Relaxed structures from a DFT study of interstitial F in amorphous InGaZnO4

They can include metastable forms and reference structures, such as a clean host or a free molecule. Learned potentials proposed many of the starting structures, and made any amorphous part.

A periodic cell (FGa24In24O96Zn24, charge -1), relaxed in r2SCAN:
169
Lattice="12.747 0 0 0 12.747 0 0 0 12.747" pbc="T T T"
O 2.675 4.348 0.013
In 8.717 1.813 0.142
O 6.892 3.04 0.137
O 10.071 3.429 0.2
O 3.784 7.066 0.181
In 7.06 10.189 0.168
O 8.326 12.163 0.159
O 6.777 5.793 0.304
O 10.431 6.888 0.299
Zn 5.134 2.02 0.479
O 5.979 8.385 0.595
Ga 10.039 11.433 0.554
O 11.252 0.099 0.654
O 9.05 9.547 0.691
In 3.296 11.636 0.658
In 0.064 3.188 0.795
O 0.988 6.671 1.117
O 1.396 12.519 1.157
F 6.291 0.637 1.259
Zn 3.906 8.749 1.287
O 12.371 10.24 1.383
O 3.747 0.85 1.453
Zn 6.963 7.15 1.69
Zn 3.356 3.955 1.764
Zn 6.679 4.281 1.796
Zn 10.06 3.907 2.055
Ga 10.332 6.913 2.118
O 8.641 1.67 2.225
O 1.706 2.963 2.204
O 5.064 3.213 2.165
Zn 12.352 12.189 2.166
Ga 2.084 1.116 2.343
O 11.577 2.702 2.396
O 7.034 10.389 2.37
O 3.869 10.462 2.427
O 9.654 11.436 2.511
In 7.801 12.514 2.458
O 11.226 5.431 2.633
O 8.539 7.253 2.73
O 8.308 4.39 2.906
In 8.953 9.402 2.857
O 3.437 7.792 2.964
O 10.908 8.411 3.01
Zn 5.036 1.437 3.115
In 1.512 6.853 3.095
Ga 12.347 9.526 3.073
O 6.162 6.054 3.184
Ga 5.476 10.64 3.333
O 3.004 5.171 3.381
O 0.541 0.824 3.463
Ga 4.44 6.415 3.677
O 5.891 12.413 3.698
O 1.099 8.823 3.914
O 11.975 11.109 3.943
O 3.197 1.498 3.969
Ga 11.908 2.132 4.103
In 8.4 2.545 4.134
Zn 2.958 9.649 4.129
Ga 7.992 5.871 4.172
In 2.295 3.424 4.495
O 8.352 0.27 4.598
In 10.052 11.739 4.647
In 11.41 5.227 4.694
O 5.083 9.511 4.71
O 6.428 2.027 4.816
O 10.261 3.311 4.822
O 0.509 6.288 4.851
O 8.966 9.832 4.879
Zn 0.4 12.315 4.921
O 0.267 3.425 5.025
O 9.658 6.343 5.006
O 2.353 11.492 5.014
O 11.24 0.769 5.166
Ga 6.621 0.209 5.419
Ga 3.206 0.342 5.412
O 4.444 6.879 5.444
O 7.553 4.522 5.5
O 3.917 3.608 5.811
Zn 5.826 3.575 5.798
O 7.332 7.212 5.824
Ga 5.722 8.203 5.847
In 0.566 7.912 6.139
In 9.483 8.165 6.07
O 11.538 8.924 6.108
O 4.826 12.671 6.102
O 2.204 1.318 6.621
Zn 3.73 5.514 6.571
O 2.242 9.062 6.644
Zn 9.642 3.823 6.664
Zn 1.858 10.898 6.842
O 10.127 11.664 6.782
O 0.175 11.994 6.835
O 11.442 4.914 6.868
Ga 0.21 3.817 7.01
O 1.925 4.533 7.057
Ga 7.289 5.679 7.069
Zn 11.703 10.499 7.139
O 7.116 12.228 7.143
In 10.874 0.845 7.312
O 5.6 4.932 7.362
O 5.52 8.835 7.549
O 9.284 2.107 7.574
O 12.537 2.123 7.61
In 3.173 2.837 7.822
O 8.399 9.482 7.84
Ga 8.59 11.325 7.757
Ga 1.035 0.598 8.002
O 8.632 4.764 8.046
O 10.136 7.228 7.972
In 5.195 12.358 8.1
O 3.437 6.783 8.206
O 0.331 7.167 8.261
In 3.598 8.885 8.271
O 4.764 1.659 8.422
Ga 11.583 5.973 8.488
O 2.218 11.913 8.465
O 7.008 6.78 8.767
Zn 9.972 8.967 8.935
O 0.134 4.478 8.982
O 11.658 9.926 9.037
In 1.819 5.698 9.072
O 11.967 0.295 9.236
In 5.099 5.884 9.185
O 4.592 10.685 9.215
O 1.797 1.825 9.327
In 6.819 8.875 9.303
O 3.449 4.313 9.378
O 9.398 11.738 9.366
In 8.725 2.858 9.454
In 8.906 6.295 9.578
Zn 0.265 8.538 9.733
O 2.136 9.344 9.771
In 12.584 2.512 9.916
O 6.693 3.305 9.977
O 6.094 0.109 10.121
Ga 5.581 1.891 10.059
Ga 2.048 11.19 10.15
Ga 11.27 11.497 10.063
O 10.688 3.15 10.157
O 10.908 6.011 10.249
O 8.837 8.266 10.411
O 5.06 7.898 10.505
O 6.939 10.425 10.756
Zn 8.119 12.241 10.756
O 8.573 1.361 10.912
O 1.937 6.712 10.926
Ga 5.176 11.382 10.858
O 8.651 4.767 10.983
Zn 2.531 1.323 11.087
O 0.441 11.327 11.089
Zn 3.75 4.017 11.241
O 5.319 5.258 11.152
O 3.203 12.198 11.206
Zn 3.131 8.366 11.258
O 4.314 2.15 11.43
Ga 10.571 4.474 11.466
Ga 6.967 4.381 11.632
O 12.343 8.363 11.555
O 10.561 10.751 11.614
O 0.699 1.896 11.868
In 10.228 8.657 11.938
O 12.367 4.659 12.168
Ga 5.473 6.927 12.155
Zn 0.119 0.064 12.341
Zn 12.295 6.584 12.434
Ga 2.234 6.107 12.643
Zn 0.595 9.774 12.566
O 5.186 11.109 12.646
O 2.575 9.645 12.697

A periodic cell (FGa24In24O96Zn24, charge -1), relaxed in HSE06:
169
Lattice="12.747 0 0 0 12.747 0 0 0 12.747" pbc="T T T"
O 2.715 4.36 0.012
In 8.7 1.839 0.142
O 6.882 3.046 0.128
O 8.31 12.148 0.148
O 10.028 3.454 0.202
O 3.785 7.076 0.155
In 7.05 10.188 0.163
O 6.759 5.788 0.299
O 10.434 6.917 0.32
Zn 5.129 2.012 0.479
Ga 10.021 11.441 0.542
O 5.986 8.382 0.587
O 11.255 0.076 0.656
O 9.039 9.552 0.685
In 3.301 11.63 0.651
In 0.078 3.178 0.788
O 1.009 6.648 1.136
O 1.411 12.526 1.143
F 6.292 0.631 1.257
Zn 3.908 8.745 1.282
O 12.418 10.23 1.408
O 3.752 0.827 1.475
Zn 6.959 7.137 1.687
Zn 3.344 3.953 1.781
Zn 6.671 4.275 1.791
Zn 10.071 3.928 2.051
Ga 10.319 6.929 2.134
O 8.63 1.657 2.21
O 1.702 2.949 2.178
O 5.058 3.201 2.157
Zn 12.366 12.166 2.154
Ga 2.083 1.116 2.34
O 11.588 2.717 2.385
O 7.032 10.393 2.367
O 3.883 10.459 2.425
O 9.644 11.435 2.504
In 7.801 12.508 2.451
O 11.207 5.45 2.654
O 8.531 7.267 2.734
In 8.95 9.412 2.849
O 8.298 4.382 2.912
O 3.436 7.77 2.954
O 10.899 8.43 3.007
Zn 5.021 1.423 3.106
In 1.517 6.851 3.11
Ga 12.348 9.523 3.09
O 6.157 6.055 3.192
Ga 5.483 10.642 3.339
O 0.541 0.817 3.449
O 2.999 5.159 3.411
Ga 4.439 6.41 3.69
O 5.898 12.414 3.702
O 1.107 8.818 3.914
O 11.966 11.105 3.95
O 3.186 1.514 3.982
Ga 11.924 2.133 4.083
In 8.415 2.533 4.109
Zn 2.953 9.667 4.102
Ga 7.988 5.866 4.172
In 2.31 3.426 4.536
O 8.358 0.262 4.579
In 10.051 11.741 4.638
In 11.398 5.231 4.701
O 5.088 9.51 4.711
O 6.467 2.036 4.827
O 10.251 3.317 4.815
O 0.486 6.307 4.849
O 8.987 9.829 4.869
Zn 0.398 12.315 4.911
O 0.281 3.417 5.018
O 9.653 6.352 4.999
O 2.364 11.505 5.019
O 11.234 0.781 5.148
Ga 6.633 0.22 5.413
Ga 3.214 0.353 5.422
O 4.445 6.88 5.45
O 7.55 4.547 5.512
O 3.933 3.601 5.84
Zn 5.844 3.576 5.811
O 7.331 7.229 5.839
Ga 5.719 8.206 5.856
In 9.492 8.165 6.056
O 11.541 8.919 6.124
O 4.838 12.696 6.105
In 0.559 7.907 6.156
O 2.213 1.316 6.636
Zn 3.746 5.513 6.591
Zn 9.625 3.825 6.662
O 2.209 9.062 6.683
Zn 1.854 10.908 6.836
O 10.121 11.683 6.774
O 0.168 12 6.82
O 11.446 4.906 6.861
Ga 0.211 3.812 7.007
O 1.925 4.514 7.047
Ga 7.293 5.697 7.075
Zn 11.689 10.511 7.137
O 7.124 12.235 7.135
In 10.88 0.853 7.288
O 5.607 4.957 7.38
O 9.308 2.113 7.595
O 12.536 2.119 7.603
O 5.505 8.822 7.563
In 3.169 2.832 7.838
O 8.395 9.494 7.841
Ga 8.594 11.332 7.756
Ga 1.025 0.592 8.002
O 8.628 4.771 8.049
O 10.134 7.221 7.959
In 5.218 12.371 8.092
O 3.425 6.787 8.22
O 0.327 7.154 8.265
In 3.587 8.886 8.274
O 4.751 1.65 8.443
Ga 11.582 5.964 8.48
O 2.179 11.904 8.474
O 7.019 6.791 8.779
Zn 9.97 8.954 8.924
O 0.139 4.469 8.973
O 11.651 9.926 9.032
In 1.814 5.691 9.077
O 11.957 0.29 9.221
In 5.099 5.917 9.182
O 4.575 10.716 9.19
O 1.784 1.825 9.323
In 6.83 8.868 9.294
O 3.443 4.321 9.37
O 9.391 11.736 9.367
In 8.742 2.851 9.466
In 8.913 6.292 9.574
Zn 0.262 8.538 9.737
O 2.144 9.343 9.78
In 12.579 2.502 9.902
O 6.715 3.275 9.983
O 6.102 0.101 10.121
Ga 5.587 1.881 10.065
Ga 11.261 11.493 10.054
O 10.696 3.135 10.176
O 10.903 5.986 10.232
Ga 2.043 11.187 10.154
O 8.862 8.255 10.411
O 5.064 7.894 10.498
O 6.923 10.398 10.748
Ga 5.179 11.369 10.839
Zn 8.12 12.247 10.761
O 8.587 1.366 10.928
O 1.927 6.694 10.93
O 8.65 4.772 10.973
Zn 2.531 1.319 11.075
O 5.343 5.264 11.125
O 0.436 11.325 11.087
Zn 3.776 4.024 11.23
O 3.194 12.195 11.207
Zn 3.124 8.355 11.261
O 4.316 2.15 11.426
Ga 10.572 4.468 11.466
Ga 6.973 4.38 11.62
O 12.335 8.361 11.56
O 10.562 10.749 11.614
O 0.685 1.901 11.857
In 10.225 8.664 11.943
Ga 5.476 6.93 12.145
O 12.348 4.661 12.202
Zn 0.119 0.064 12.339
Zn 12.292 6.59 12.476
Ga 2.242 6.103 12.645
Zn 0.595 9.776 12.563
O 5.18 11.103 12.626
O 2.581 9.648 12.7
